Relaxed structures from a DFT study of the etch step (*O)2Si(OH)2 + HCOOH(g) → (*O)Si(OCHO)(OH)2 + *OH (HCOOH breaking the Si-O back bond) on α-quartz SiO2(0001) with 9.7 geminal silanols per nm²

They can include metastable forms, forms that only their symmetry keeps from distorting, and reference structures, such as a clean host or a free molecule. Many lattices were held, and may come from another functional. Learned potentials proposed many of the starting structures, and made any amorphous part.

A slab (1 C, 30 H, 86 O and 35 Si atoms), relaxed in r2SCAN+rVV10 with the first 56 atoms held:
152
Lattice="12.8783 0 0 -6.4392 11.153 0 0 0 27.5" pbc="T T F"
O 4.898 0.035 6
H 0.004 0.703 6.009
O 0.299 1.628 6
H 8.283 2.296 6.009
O 8.578 3.221 6
H 3.683 3.89 6.009
O 3.978 4.815 6
H -0.916 5.483 6.009
O -0.621 6.408 6
H 7.363 7.076 6.009
O 7.658 8.001 6
H 2.764 8.669 6.009
O 3.058 9.595 6
H -1.836 10.263 6.009
H 6.634 0.006 6.192
H 2.035 1.599 6.192
H 10.314 3.192 6.192
H 5.714 4.786 6.192
H 1.115 6.379 6.192
H -3.484 7.972 6.192
H 4.794 9.565 6.192
O 7.541 0.274 6.441
O 2.942 1.867 6.441
O -1.658 3.46 6.441
O 6.621 5.053 6.441
O 2.022 6.647 6.441
O -2.578 8.24 6.441
O 5.701 9.833 6.441
Si 4.106 0.968 7.098
Si -0.493 2.562 7.098
Si 7.786 4.155 7.098
Si 3.187 5.748 7.098
Si -1.413 7.341 7.098
Si 6.866 8.935 7.098
Si 2.267 10.528 7.098
O 9.677 0.513 7.697
O 5.077 2.107 7.697
O 0.478 3.7 7.697
O 8.757 5.293 7.697
O 4.157 6.887 7.697
O -0.442 8.48 7.697
O -5.042 10.073 7.697
O -0.869 1.538 8.291
O 7.41 3.131 8.291
O 2.81 4.724 8.291
O -1.789 6.317 8.291
O 6.49 7.911 8.291
O 1.891 9.504 8.291
O -2.709 11.097 8.291
Si 10.744 0.739 8.89
Si 6.144 2.333 8.89
Si 1.545 3.926 8.89
Si -3.054 5.519 8.89
Si 5.225 7.113 8.89
Si 0.625 8.706 8.89
Si -3.974 10.299 8.89
O 6.622 0.911 9.476
O 2.049 2.525 9.517
O 10.322 4.099 9.462
O 5.699 5.697 9.498
O 1.118 7.299 9.498
O -3.501 8.879 9.487
O 4.781 10.468 9.472
O 10.043 1.571 10.081
O 5.47 3.161 10.103
O 0.848 4.771 10.079
O 9.15 6.352 10.104
O 4.489 7.932 10.065
O -0.065 9.55 10.093
O -4.635 11.145 10.1
Si 1.753 1.483 10.72
Si 9.999 3.071 10.667
Si 5.405 4.658 10.703
Si 0.827 6.258 10.702
Si -3.787 7.849 10.701
Si 4.427 9.426 10.656
Si -0.102 11.047 10.699
O 0.276 1.713 11.331
O 8.532 3.334 11.277
O -0.635 6.51 11.348
O 2.956 9.673 11.269
O 4.893 0.146 11.379
O 3.938 4.838 11.352
O 7.634 8.08 11.359
O 7.452 0.144 11.844
O -1.778 3.282 11.828
O 6.521 4.895 11.85
O -2.659 8.105 11.843
O 5.505 9.602 11.832
O 2.862 1.676 11.894
O 1.951 6.453 11.85
Si 2.334 10.598 12.444
Si -0.451 2.621 12.454
Si 7.841 4.198 12.457
Si 3.241 5.736 12.507
Si -1.339 7.42 12.482
Si 6.85 8.986 12.455
Si 4.162 0.983 12.555
H -4.167 10.203 12.796
O 9.864 0.525 12.928
O 0.559 3.777 12.941
O -5.122 10.235 12.927
O 8.884 5.298 13.011
O 4.323 6.804 13.034
O -0.287 8.516 13.028
O 5.15 2.04 13.25
O 7.448 3.248 13.69
O 1.946 9.722 13.745
O -2.761 11.062 13.686
O -0.843 1.759 13.767
O 2.793 4.851 13.785
O -1.779 6.542 13.764
O 6.472 8.132 13.768
Si 10.782 0.843 14.236
Si 1.478 4.038 14.253
Si -3.061 5.695 14.276
Si 5.261 7.198 14.299
Si 0.727 8.802 14.267
Si 6.257 2.411 14.387
O 2.024 2.687 14.95
O 1.475 7.509 14.883
O 5.06 10.71 14.897
O 7.034 1.142 15.029
O -2.37 4.452 15.048
O 6.075 5.994 15.004
H -5.579 10.779 15.034
H 1.439 1.934 15.125
H 1.039 6.655 15.105
H 4.627 9.862 15.118
H 10.129 3.558 15.165
O 8.959 6.71 15.233
Si -3.302 10.771 15.187
H 6.635 0.278 15.259
H 8.924 1.516 15.285
O 9.875 1.743 15.257
H -0.348 4.824 15.286
O 0.612 4.995 15.265
H 5.737 5.105 15.26
H 7.999 6.536 15.265
H 3.378 7.872 15.286
O 4.331 8.078 15.317
O -0.082 9.676 15.388
O 1.605 0.007 15.527
O 5.604 3.408 15.488
H -3.344 8.444 15.473
O -2.842 9.278 15.6
H -0.989 9.38 15.595
O 4.037 0.655 16.13
H 5.145 3.031 16.276
C 3.61 1.401 17.156
O 4.225 2.362 17.539
H 2.672 1.062 17.618

A slab (1 C, 30 H, 86 O and 35 Si atoms), relaxed in r2SCAN+rVV10 with the first 56 atoms held:
152
Lattice="12.8783 0 0 -6.4392 11.153 0 0 0 27.5" pbc="T T F"
O 4.898 0.035 6
H 0.004 0.703 6.009
O 0.299 1.628 6
H 8.283 2.296 6.009
O 8.578 3.221 6
H 3.683 3.89 6.009
O 3.978 4.815 6
H -0.916 5.483 6.009
O -0.621 6.408 6
H 7.363 7.076 6.009
O 7.658 8.001 6
H 2.764 8.669 6.009
O 3.058 9.595 6
H -1.836 10.263 6.009
H 6.634 0.006 6.192
H 2.035 1.599 6.192
H 10.314 3.192 6.192
H 5.714 4.786 6.192
H 1.115 6.379 6.192
H -3.484 7.972 6.192
H 4.794 9.565 6.192
O 7.541 0.274 6.441
O 2.942 1.867 6.441
O -1.658 3.46 6.441
O 6.621 5.053 6.441
O 2.022 6.647 6.441
O -2.578 8.24 6.441
O 5.701 9.833 6.441
Si 4.106 0.968 7.098
Si -0.493 2.562 7.098
Si 7.786 4.155 7.098
Si 3.187 5.748 7.098
Si -1.413 7.341 7.098
Si 6.866 8.935 7.098
Si 2.267 10.528 7.098
O 9.677 0.513 7.697
O 5.077 2.107 7.697
O 0.478 3.7 7.697
O 8.757 5.293 7.697
O 4.157 6.887 7.697
O -0.442 8.48 7.697
O -5.042 10.073 7.697
O -0.869 1.538 8.291
O 7.41 3.131 8.291
O 2.81 4.724 8.291
O -1.789 6.317 8.291
O 6.49 7.911 8.291
O 1.891 9.504 8.291
O -2.709 11.097 8.291
Si 10.744 0.739 8.89
Si 6.144 2.333 8.89
Si 1.545 3.926 8.89
Si -3.054 5.519 8.89
Si 5.225 7.113 8.89
Si 0.625 8.706 8.89
Si -3.974 10.299 8.89
O 6.618 0.908 9.477
O 2.04 2.526 9.531
O 10.302 4.104 9.491
O 5.706 5.697 9.489
O 1.119 7.291 9.479
O -3.484 8.886 9.484
O 4.779 10.467 9.471
O 10.057 1.576 10.09
O 5.477 3.165 10.102
O 0.856 4.77 10.086
O 9.144 6.372 10.096
O 4.485 7.931 10.065
O -0.059 9.536 10.097
O -4.661 11.141 10.08
Si 1.74 1.464 10.721
Si 10.013 3.069 10.698
Si 5.428 4.662 10.698
Si 0.841 6.262 10.692
Si -3.771 7.871 10.709
Si 4.427 9.426 10.656
Si -0.118 11.034 10.689
O 4.856 0.093 11.331
O 0.265 1.692 11.339
O 2.953 9.686 11.261
O 8.557 3.296 11.358
O 3.969 4.85 11.362
O -0.605 6.502 11.367
O 7.666 8.146 11.385
O 7.422 0.133 11.848
O -1.742 3.297 11.84
O 6.56 4.914 11.826
O 1.98 6.482 11.821
O -2.624 8.096 11.831
O 5.497 9.598 11.838
O 2.84 1.644 11.904
Si 2.324 10.609 12.432
Si 4.166 0.955 12.508
Si -0.437 2.601 12.474
Si 7.858 4.224 12.483
Si 3.274 5.787 12.482
Si -1.313 7.431 12.484
Si 6.871 9.049 12.474
O 9.835 0.557 12.914
O -5.078 10.291 12.903
O 5.203 2.074 13.044
O 0.626 3.706 12.981
O 8.922 5.314 13.013
O 4.354 6.863 12.993
O -0.263 8.531 13.028
O 1.964 9.736 13.746
H -5.36 10.747 13.713
O 3.844 0.002 13.775
O -0.855 1.737 13.776
O 7.402 3.362 13.77
O 2.819 4.933 13.783
O -1.745 6.565 13.779
O 6.494 8.184 13.792
Si 10.726 0.875 14.24
Si 6.172 2.454 14.287
Si 1.547 4.061 14.26
Si -3.025 5.711 14.279
Si 5.269 7.25 14.278
Si 0.75 8.811 14.267
O 1.502 7.508 14.868
O 6.963 1.223 14.987
O 2.259 2.792 14.986
O 6.052 6.015 14.979
O 4.918 10.752 14.98
O -2.332 4.471 15.053
H 1.06 6.664 15.101
H 4.505 9.88 15.126
H 8.869 1.639 15.227
O 9.822 1.847 15.204
H 1.781 1.967 15.172
H 10.157 3.575 15.156
H 5.651 5.149 15.19
H 8.019 6.553 15.244
O 8.979 6.716 15.235
Si -3.129 10.742 15.218
H 6.562 0.377 15.261
H 4.326 3.19 15.3
O 5.281 3.365 15.322
H -0.319 4.798 15.269
O 0.642 4.966 15.281
H 3.362 7.865 15.257
O 4.311 8.093 15.301
O 1.75 0.075 15.374
H -3.333 8.402 15.415
O -0.042 9.667 15.411
O -2.816 9.216 15.61
H -0.918 9.321 15.661
H -5.1 11.035 16.227
O 4.254 0.496 16.268
C 3.862 0.713 17.535
O 2.839 0.295 18.01
H 4.596 1.329 18.073

A slab (1 C, 30 H, 86 O and 35 Si atoms), relaxed in r2SCAN+rVV10 with the first 56 atoms held:
152
Lattice="12.8783 0 0 -6.4392 11.153 0 0 0 27.5" pbc="T T F"
O 4.898 0.035 6
H 0.004 0.703 6.009
O 0.299 1.628 6
H 8.283 2.296 6.009
O 8.578 3.222 6
H 3.683 3.89 6.009
O 3.978 4.815 6
H -0.916 5.483 6.009
O -0.621 6.408 6
H 7.363 7.076 6.009
O 7.658 8.001 6
H 2.764 8.669 6.009
O 3.058 9.595 6
H -1.836 10.263 6.009
H 6.634 0.006 6.192
H 2.035 1.599 6.192
H 10.314 3.192 6.192
H 5.714 4.786 6.192
H 1.115 6.379 6.192
H -3.484 7.972 6.192
H 4.794 9.565 6.192
O 7.541 0.274 6.441
O 2.942 1.867 6.441
O -1.658 3.46 6.441
O 6.621 5.054 6.441
O 2.022 6.647 6.441
O -2.578 8.24 6.441
O 5.701 9.833 6.441
Si 4.106 0.968 7.098
Si -0.493 2.562 7.098
Si 7.786 4.155 7.098
Si 3.186 5.748 7.098
Si -1.413 7.342 7.098
Si 6.866 8.935 7.098
Si 2.267 10.528 7.098
O 9.677 0.514 7.697
O 5.077 2.107 7.697
O 0.478 3.7 7.697
O 8.757 5.293 7.697
O 4.157 6.887 7.697
O -0.442 8.48 7.697
O -5.042 10.073 7.697
O -0.869 1.538 8.291
O 7.41 3.131 8.291
O 2.81 4.724 8.291
O -1.789 6.317 8.291
O 6.49 7.911 8.291
O 1.891 9.504 8.291
O -2.709 11.097 8.291
Si 10.744 0.739 8.89
Si 6.144 2.333 8.89
Si 1.545 3.926 8.89
Si -3.054 5.519 8.89
Si 5.224 7.113 8.89
Si 0.625 8.706 8.89
Si -3.974 10.299 8.89
O 6.63 0.91 9.47
O 2.042 2.522 9.515
O 10.3 4.102 9.487
O 5.703 5.697 9.493
O 1.113 7.291 9.483
O -3.497 8.881 9.488
O 4.781 10.467 9.471
O 10.06 1.576 10.092
O 5.475 3.161 10.105
O 0.851 4.768 10.086
O 9.148 6.362 10.101
O 4.491 7.933 10.068
O -0.058 9.54 10.096
O -4.646 11.139 10.094
Si 1.744 1.475 10.714
Si 10.019 3.07 10.701
Si 5.424 4.66 10.701
Si 0.83 6.261 10.695
Si -3.779 7.857 10.706
Si 4.433 9.429 10.66
Si -0.103 11.041 10.685
O 4.869 0.116 11.32
O 0.272 1.699 11.336
O 2.961 9.685 11.27
O 8.565 3.296 11.367
O 3.963 4.849 11.363
O -0.621 6.509 11.361
O 7.651 8.103 11.382
O 7.433 0.137 11.846
O -1.727 3.304 11.831
O 6.556 4.9 11.83
O 1.967 6.474 11.826
O -2.643 8.108 11.839
O 5.511 9.609 11.836
O 2.856 1.663 11.883
Si 2.33 10.609 12.441
Si 4.163 0.952 12.505
Si -0.425 2.607 12.476
Si 7.853 4.212 12.495
Si 3.263 5.781 12.487
Si -1.327 7.43 12.488
Si 6.859 9.011 12.471
O 9.842 0.553 12.925
H -4.173 10.243 12.868
O -5.136 10.275 12.946
O 0.642 3.706 12.982
O 8.904 5.31 13.032
O 4.341 6.862 12.994
O -0.275 8.53 13.026
O 5.187 2.016 13.137
O 1.954 9.734 13.747
O -2.722 11.053 13.663
O -0.853 1.754 13.777
O 7.394 3.338 13.771
O 2.82 4.928 13.79
O -1.764 6.562 13.777
O 6.484 8.153 13.786
Si 10.753 0.862 14.242
Si 6.187 2.433 14.343
Si 1.552 4.052 14.277
Si -3.033 5.701 14.295
Si 5.256 7.229 14.286
Si 0.736 8.814 14.269
O 1.484 7.512 14.872
O 4.996 10.728 14.921
O 7.001 1.216 15.04
O 2.269 2.793 15.003
O -2.322 4.455 15.043
O 6.039 5.991 14.977
H -5.437 10.937 14.98
H 1.043 6.668 15.111
H 4.569 9.878 15.139
O 9.847 1.794 15.239
H 10.167 3.564 15.173
H 5.639 5.13 15.21
Si -3.198 10.778 15.199
H 6.607 0.354 15.276
H 8.894 1.583 15.264
H 1.798 1.988 15.286
H -0.321 4.782 15.281
O 0.639 4.961 15.286
H 8.019 6.518 15.292
O 8.978 6.688 15.273
H 3.36 7.868 15.271
O 4.312 8.08 15.311
H 4.361 3.163 15.382
O 5.312 3.365 15.369
O -0.064 9.681 15.399
O 1.736 0.129 15.514
H -3.355 8.442 15.503
O -2.809 9.254 15.549
H -0.963 9.363 15.613
O 4.251 0.62 16.065
C 4.269 0.687 17.425
H 5.011 1.429 17.751
O 3.577 0.028 18.139
